Relaxed structures: C2/c LaNbO4(22-1) on P63mc CdS(10-10)

2 cells of LaNbO4(22-1) on 4 of CdS(10-10), with [102] along [1-21-3]; the film is strained by +4.3% and +0.4% in the plane and −1.8% along its normal. The learned potential PET-MAD placed the film on the substrate, for up to three pairs of terminations. DFT then relaxed up to 6 Å on each side of the interface, with the rest of the substrate held and the rest of the film rigid, and the same atoms of each slab alone.

The interface (48 Cd, 24 La, 24 Nb, 96 O and 48 S atoms), relaxed in r2SCAN+rVV10:
240
Lattice="4.1492 6.7608 0 -12.4477 6.7608 0 0 0 53.76" pbc="T T F"
S -6.224 4.019 7.442
S -2.075 4.019 7.442
S 2.075 4.019 7.442
S -6.224 10.78 7.442
Cd -10.37 6.305 8.194
Cd -6.221 6.305 8.194
Cd -2.071 6.305 8.194
Cd 2.078 6.305 8.194
Cd -4.149 3.365 8.682
Cd 0 3.365 8.682
Cd -8.298 10.125 8.682
Cd -4.149 10.125 8.682
S 0.002 0.775 8.831
S -8.297 7.536 8.831
S -4.147 7.536 8.831
S 0.002 7.536 8.831
S -4.149 4.176 11.148
S 0 4.176 11.148
S -8.298 10.937 11.148
S -4.149 10.937 11.148
Cd -8.298 6.713 11.25
Cd -4.149 6.713 11.25
Cd 0 6.713 11.25
Cd -8.298 13.474 11.25
Cd -6.224 3.383 12.374
Cd -2.075 3.383 12.374
Cd 2.075 3.383 12.374
S -10.373 7.603 12.374
S -6.224 7.603 12.374
S -2.075 7.603 12.374
S 2.075 7.603 12.374
Cd -6.224 10.144 12.374
S -6.224 4.223 14.77
S -2.075 4.223 14.77
S 2.075 4.223 14.77
Cd -10.373 6.763 14.77
Cd -6.224 6.763 14.77
Cd -2.075 6.763 14.77
Cd 2.075 6.763 14.77
S -6.224 10.983 14.77
S 0 0.842 15.968
Cd -4.149 3.383 15.968
Cd 0 3.383 15.968
S -8.299 7.603 15.968
S -4.149 7.603 15.968
S 0 7.603 15.968
Cd -8.299 10.144 15.968
Cd -4.149 10.144 15.968
Cd 0 0.003 18.363
S -4.149 4.223 18.363
S 0 4.223 18.363
Cd -8.299 6.763 18.363
Cd -4.149 6.763 18.363
Cd 0 6.763 18.363
S -8.299 10.983 18.363
S -4.149 10.983 18.363
Cd -6.224 3.383 19.561
Cd -2.075 3.383 19.561
Cd 2.075 3.383 19.561
S -10.373 7.603 19.561
S -6.224 7.603 19.561
S -2.075 7.603 19.561
S 2.075 7.603 19.561
Cd -6.224 10.144 19.561
S -6.224 4.223 21.956
S -2.075 4.223 21.956
S 2.075 4.223 21.956
Cd -10.373 6.763 21.956
Cd -6.224 6.763 21.956
Cd -2.075 6.763 21.956
Cd 2.075 6.763 21.956
S -6.224 10.983 21.956
Cd 0 3.245 22.968
S -0.004 0.747 23.13
S 0.002 7.676 23.067
Cd -4.137 3.444 23.177
S -8.282 7.581 23.201
S -4.168 7.579 23.243
Cd -8.323 10.133 23.169
Cd -4.136 10.123 23.151
S -0.029 4.271 25.204
Cd 0.116 6.765 25.42
Cd 4.062 6.662 25.527
S -4.036 4.262 25.581
Cd -8.379 6.804 25.634
S -8.491 10.878 25.625
S -4.033 10.987 25.601
Cd -4.131 6.778 25.71
Cd -6.252 10.111 26.427
Cd -1.906 10.001 26.583
Cd 1.724 3.246 26.703
Cd -1.87 3.431 26.743
S -10.505 7.503 26.664
S -1.945 7.53 26.673
S 2.083 7.596 26.731
S -6.264 7.553 26.984
O -0.033 4.145 28.086
O -6.17 10.658 28.485
O -2.92 3.239 28.805
O -3.875 5.986 28.756
O -5.926 3.437 28.932
O -10.11 9.595 28.966
O -8.814 6.743 29.115
Nb -4.256 4.342 29.45
O -11.989 6.863 29.418
Nb -6.115 7.679 29.494
Nb -10.3 7.76 29.486
La -4.235 11.191 29.505
La -2.156 7.632 29.599
La -8.111 11.162 29.558
La -1.899 1.097 29.665
Nb 0.283 4.345 29.845
O -4.485 8.519 29.838
O 1.889 5.409 30.056
O -6.301 5.971 30.174
O -1.08 5.572 30.282
O -7.333 8.796 30.253
O -0.319 2.63 30.456
O 0.091 8.359 30.891
O -6.091 11.796 30.99
O -3.98 4.571 31.276
O -10.123 8.074 31.328
O -3.705 10.404 31.789
O -2.792 7.524 31.869
O -8.821 10.976 31.902
O 2.504 7.159 31.994
O 0.623 4.322 32.214
O -5.71 7.641 32.319
Nb 2.232 5.321 32.441
Nb -4.131 8.673 32.483
La -5.939 5.205 32.627
La -1.891 5.233 32.613
La -8.092 8.629 32.606
La 0.335 1.84 32.661
Nb 0.372 8.53 32.737
Nb -5.828 11.924 32.804
O -2.195 2.823 33.07
O -8.355 6.154 33.055
O -5.167 2.876 33.288
O -11.365 6.276 33.331
O -0.06 6.775 33.31
O -6.151 10.107 33.292
O -3.837 5.823 33.988
O -10.061 9.204 33.988
O 2.428 5.479 34.279
O -3.796 8.859 34.279
O -0.458 1.658 34.947
O -6.682 5.038 34.947
O -1.455 4.587 34.973
O -7.679 7.967 34.973
O 0.737 8.473 35.209
O -5.487 11.854 35.209
Nb -1.836 2.778 35.481
Nb -8.06 6.159 35.481
La -1.713 9.464 35.63
La -7.937 12.844 35.63
La 0.49 6.035 35.663
La -5.734 9.415 35.663
Nb -3.539 5.961 35.814
Nb -9.763 9.342 35.814
O -1.964 7.029 36.088
O -8.188 10.41 36.088
O 1.314 3.707 36.349
O -3.922 4.155 36.325
O -4.91 7.087 36.349
O -10.146 7.536 36.325
O 2.572 6.647 37.013
O -3.652 10.028 37.013
O -1.536 2.922 37.304
O -7.76 6.303 37.304
O -0.273 5.862 37.972
O -1.27 8.791 37.998
O -6.497 9.243 37.972
O -7.494 12.172 37.998
O -3.227 5.917 38.234
O -9.451 9.297 38.234
Nb -1.651 6.983 38.505
Nb -7.875 10.363 38.505
La -3.474 3.478 38.687
La 0.546 3.527 38.655
La -9.698 6.859 38.687
La -5.678 6.908 38.655
Nb 2.87 6.785 38.839
Nb -3.354 10.166 38.839
O 0.296 1.093 39.112
O -5.928 4.473 39.112
O 2.487 4.98 39.35
O -3.737 8.36 39.35
O 1.499 7.911 39.373
O -4.725 11.292 39.373
O -1.392 4.091 40.038
O -7.616 7.471 40.038
O -1.351 7.127 40.329
O -7.575 10.507 40.329
O 1.001 2.823 41.008
O -4.181 3.329 40.994
O -5.223 6.203 41.008
O -10.405 6.709 40.994
O 3.205 6.756 41.24
O -3.019 10.136 41.24
Nb -5.576 4.416 41.562
La 0.711 7.706 41.643
Nb -11.8 7.796 41.562
La -5.513 11.087 41.643
La -3.329 7.722 41.717
La -9.553 11.103 41.717
Nb -1.116 4.222 41.857
Nb -7.34 7.602 41.857
O 0.446 5.266 42.043
O -5.778 8.646 42.043
O -1.487 2.404 42.381
O -2.481 5.388 42.433
O -7.71 5.784 42.381
O -8.705 8.768 42.433
O -1.238 8.416 42.941
O -7.462 11.796 42.941
O -5.301 4.639 43.39
O -11.525 8.02 43.39
O 2.107 3.984 44.004
O 1.336 6.972 43.978
O -4.117 7.364 44.004
O -4.887 10.352 43.978
O -0.885 4.192 44.286
O -7.109 7.573 44.286
La -1.187 1.69 44.642
La -7.411 5.07 44.642
Nb 0.77 5.209 44.631
La -3.036 5.284 44.643
Nb -5.454 8.59 44.631
La -9.26 8.664 44.643
Nb -0.936 8.625 44.77
Nb -7.16 12.005 44.77
O -3.403 2.768 45.061
O -9.627 6.149 45.061
O -1.242 6.841 45.287
O -7.466 10.221 45.287
O -2.179 9.771 45.441
O -8.403 13.152 45.441
O 0.999 5.055 46.341
O -5.225 8.435 46.341

The strained slab of C2/c LaNbO4(22-1) alone (24 La, 24 Nb and 96 O atoms), relaxed in r2SCAN+rVV10:
144
Lattice="4.1492 6.7608 0 -12.4477 6.7608 0 0 0 32" pbc="T T F"
O 0.062 4.451 6.805
O -6.162 7.833 6.806
O -2.973 3.179 7.715
O -9.196 6.56 7.715
O -3.953 6.09 7.864
O -10.179 9.471 7.865
O -5.91 3.385 8.061
O -12.133 6.765 8.062
Nb -4.239 4.302 8.379
Nb -10.463 7.683 8.38
La -1.924 1.119 8.509
Nb 0.269 4.328 8.512
La -8.148 4.5 8.509
Nb -5.956 7.709 8.512
La -2.169 7.656 8.511
La -8.393 11.037 8.512
O 1.898 5.378 8.887
O -4.326 8.758 8.887
O -1.072 5.559 9.119
O -7.296 8.94 9.119
O -0.27 2.555 9.172
O -6.494 5.936 9.172
O 0.11 8.308 9.762
O -6.113 11.688 9.761
O -3.934 4.496 10.208
O -10.158 7.876 10.209
O -2.707 7.56 10.748
O -8.931 10.941 10.748
O 2.516 7.156 10.786
O -3.708 10.536 10.786
O 0.578 4.278 11.115
O -5.646 7.659 11.115
Nb 2.136 5.336 11.303
Nb -4.088 8.717 11.303
La -1.854 5.216 11.438
La -8.078 8.597 11.438
La 0.325 1.84 11.507
La -5.898 5.22 11.507
Nb 0.398 8.521 11.595
Nb -5.826 11.902 11.595
O -2.163 2.801 11.914
O -8.387 6.182 11.914
O -5.163 2.831 12.145
O -11.387 6.212 12.145
O 0.056 6.723 12.13
O -6.168 10.104 12.13
O -3.829 5.812 12.828
O -10.053 9.193 12.828
O 2.436 5.468 13.119
O -3.788 8.848 13.119
O -0.451 1.647 13.787
O -1.448 4.576 13.813
O -6.675 5.027 13.787
O -7.672 7.956 13.813
O 0.744 8.462 14.048
O -5.48 11.843 14.048
Nb -1.829 2.767 14.32
Nb -8.052 6.148 14.32
La 0.497 6.024 14.502
La -5.727 9.404 14.502
La -1.706 9.453 14.47
La -7.93 12.833 14.47
Nb -3.532 5.95 14.653
Nb -9.755 9.331 14.653
O -1.957 7.018 14.927
O -8.181 10.399 14.927
O 1.321 3.696 15.188
O -3.915 4.144 15.165
O -4.903 7.076 15.188
O -10.139 7.525 15.165
O 2.58 6.636 15.853
O -3.644 10.017 15.853
O -1.528 2.911 16.143
O -7.752 6.292 16.143
O -0.266 5.851 16.812
O -1.263 8.78 16.837
O -6.489 9.232 16.812
O -7.487 12.161 16.837
O -3.22 5.906 17.073
O -9.444 9.287 17.073
Nb -1.643 6.972 17.345
Nb -7.867 10.352 17.345
La -3.467 3.467 17.527
La 0.554 3.516 17.495
La -9.691 6.848 17.527
La -5.67 6.897 17.495
Nb 2.877 6.774 17.678
Nb -3.346 10.155 17.678
O 0.303 1.082 17.952
O -5.921 4.462 17.952
O 2.494 4.969 18.189
O 1.506 7.901 18.213
O -3.73 8.349 18.189
O -4.718 11.281 18.213
O -1.384 4.08 18.878
O -7.608 7.46 18.878
O -1.343 7.116 19.168
O -7.567 10.496 19.168
O 1.009 2.812 19.848
O -4.173 3.318 19.834
O -5.215 6.192 19.848
O -10.397 6.698 19.834
O 3.213 6.745 20.08
O -3.011 10.125 20.08
Nb -5.569 4.405 20.401
Nb -11.792 7.785 20.401
La 0.718 7.695 20.483
La -5.506 11.076 20.483
La -3.321 7.711 20.557
La -9.545 11.092 20.557
Nb -1.109 4.211 20.696
Nb -7.333 7.591 20.696
O 0.454 5.255 20.883
O -5.77 8.635 20.883
O -1.479 2.393 21.221
O -7.703 5.773 21.221
O -2.474 5.377 21.273
O -8.697 8.757 21.273
O -1.231 8.405 21.781
O -7.454 11.785 21.781
O -5.294 4.628 22.23
O -11.518 8.009 22.23
O 2.114 3.973 22.843
O 1.344 6.961 22.818
O -4.11 7.353 22.843
O -4.88 10.341 22.818
O -0.877 4.181 23.126
O -7.101 7.562 23.126
La -1.18 1.679 23.482
La -7.404 5.059 23.482
Nb 0.777 5.198 23.47
La -3.028 5.273 23.483
Nb -5.447 8.579 23.47
La -9.252 8.653 23.483
Nb -0.928 8.614 23.61
Nb -7.152 11.995 23.61
O -3.396 2.757 23.901
O -9.62 6.137 23.901
O -1.235 6.83 24.127
O -7.459 10.21 24.127
O -2.172 9.76 24.28
O -8.396 13.141 24.28
O 1.007 5.044 25.18
O -5.217 8.425 25.18
